Relaxed crystal structures

Ti4Ir2C3 (P-3m1), relaxed in r2SCAN:
{"group": "P-3m1", "cell": {"a": 2.978, "c": 13.84}, "sites": [["C", "1a", 0, 0, 0], ["Ti", "2d", "1/3", "2/3", 0.0895], ["C", "2d", "2/3", "1/3", 0.1852], ["Ti", "2c", 0, 0, 0.2697], ["Ir", "2d", "1/3", "2/3", 0.4166]]}

Ti7Ir2C6 (P-3m1), relaxed in r2SCAN:
{"group": "P-3m1", "cell": {"a": 3.015, "c": 21.282}, "sites": [["Ti", "1a", 0, 0, 0], ["C", "2d", "1/3", "2/3", 0.0591], ["Ti", "2d", "2/3", "1/3", 0.1173], ["C", "2c", 0, 0, 0.1775], ["Ti", "2d", "1/3", "2/3", 0.2343], ["C", "2d", "2/3", "1/3", 0.2968], ["Ti", "2c", 0, 0, 0.3515], ["Ir", "2d", "1/3", "2/3", 0.4461]]}

Ti7Ir2C6 (R-3m), relaxed in r2SCAN:
{"group": "R-3m", "cell": {"a": 3.018, "c": 63.59}, "sites": [["Ti", "3a", 0, 0, 0], ["C", "6c", 0, 0, 0.6864], ["Ti", "6c", 0, 0, 0.3726], ["C", "6c", 0, 0, 0.0594], ["Ti", "6c", 0, 0, 0.7451], ["C", "6c", 0, 0, 0.4326], ["Ti", "6c", 0, 0, 0.1177], ["Ir", "6c", 0, 0, 0.8161]]}

Ti6Ir2C5 (R-3m), relaxed in r2SCAN:
{"group": "R-3m", "cell": {"a": 3.01, "c": 56.126}, "sites": [["C", "3a", 0, 0, 0], ["Ti", "6c", 0, 0, 0.3556], ["C", "6c", 0, 0, 0.7116], ["Ti", "6c", 0, 0, 0.0666], ["C", "6c", 0, 0, 0.4236], ["Ti", "6c", 0, 0, 0.7777], ["Ir", "6c", 0, 0, 0.1471]]}

Ti6Ru2C5 (R-3m), relaxed in r2SCAN:
{"group": "R-3m", "cell": {"a": 3.015, "c": 55.755}, "sites": [["C", "3a", 0, 0, 0], ["Ti", "6c", 0, 0, 0.3557], ["C", "6c", 0, 0, 0.7119], ["Ti", "6c", 0, 0, 0.067], ["C", "6c", 0, 0, 0.4242], ["Ti", "6c", 0, 0, 0.7784], ["Ru", "6c", 0, 0, 0.1489]]}

Ti2Pt2C (P-3m1), relaxed in r2SCAN:
{"group": "P-3m1", "cell": {"a": 2.952, "c": 8.94}, "sites": [["C", "1a", 0, 0, 0], ["Ti", "2d", "1/3", "2/3", 0.1348], ["Pt", "2d", "2/3", "1/3", 0.3679]]}

Ti4Pt2C3 (R-3m), relaxed in r2SCAN:
{"group": "R-3m", "cell": {"a": 3.028, "c": 41.146}, "sites": [["C", "3a", 0, 0, 0], ["Ti", "6c", 0, 0, 0.6962], ["C", "6c", 0, 0, 0.3954], ["Ti", "6c", 0, 0, 0.0891], ["Pt", "6c", 0, 0, 0.8055]]}

Ti5Ta2Ir2C6 (R-3m), relaxed in r2SCAN:
{"group": "R-3m", "cell": {"a": 3.052, "c": 63.882}, "sites": [["Ti", "3a", 0, 0, 0], ["C", "6c", 0, 0, 0.6863], ["Ti", "6c", 0, 0, 0.3724], ["C", "6c", 0, 0, 0.0588], ["Ta", "6c", 0, 0, 0.7458], ["C", "6c", 0, 0, 0.4334], ["Ti", "6c", 0, 0, 0.1188], ["Ir", "6c", 0, 0, 0.8165]]}

Ti3Pt2C2 (P63mc), relaxed in r2SCAN:
{"group": "P6_3mc", "cell": {"a": 3.008, "c": 22.562}, "sites": [["Pt", "2b", "1/3", "2/3", 0.0513], ["Ti", "2a", 0, 0, 0.1426], ["C", "2b", "2/3", "1/3", 0.1925], ["Ti", "2b", "1/3", "2/3", 0.2501], ["C", "2a", 0, 0, 0.3076], ["Ti", "2b", "2/3", "1/3", 0.3576], ["Pt", "2b", "1/3", "2/3", 0.4484]]}

Ti3Pt2C2 (P2/m), relaxed in r2SCAN:
{"group": "P2/m", "cell": {"a": 5.149, "b": 3.029, "c": 22.626, "beta": 90.32}, "sites": [["Ti", "1a", 0, 0, 0], ["Ti", "1e", 0.5, 0.5, 0], ["C", "2m", 0.3351, 0, 0.056], ["C", "2n", 0.835, 0.5, 0.0559], ["Ti", "2m", 0.6705, 0, 0.109], ["Ti", "2n", 0.1704, 0.5, 0.1092], ["C", "2m", 0.0053, 0, 0.1689], ["C", "2n", 0.5048, 0.5, 0.1689], ["Ti", "2m", 0.3418, 0, 0.2193], ["Ti", "2n", 0.8393, 0.5, 0.218], ["Pt", "2m", 0.6812, 0, 0.3103], ["Pt", "2n", 0.179, 0.5, 0.3147], ["Ti", "2m", 0.3513, 0, 0.4058], ["Pt", "2n", 0.8242, 0.5, 0.4076], ["Pt", "1c", 0, 0, 0.5], ["Pt", "1h", 0.5, 0.5, 0.5]]}
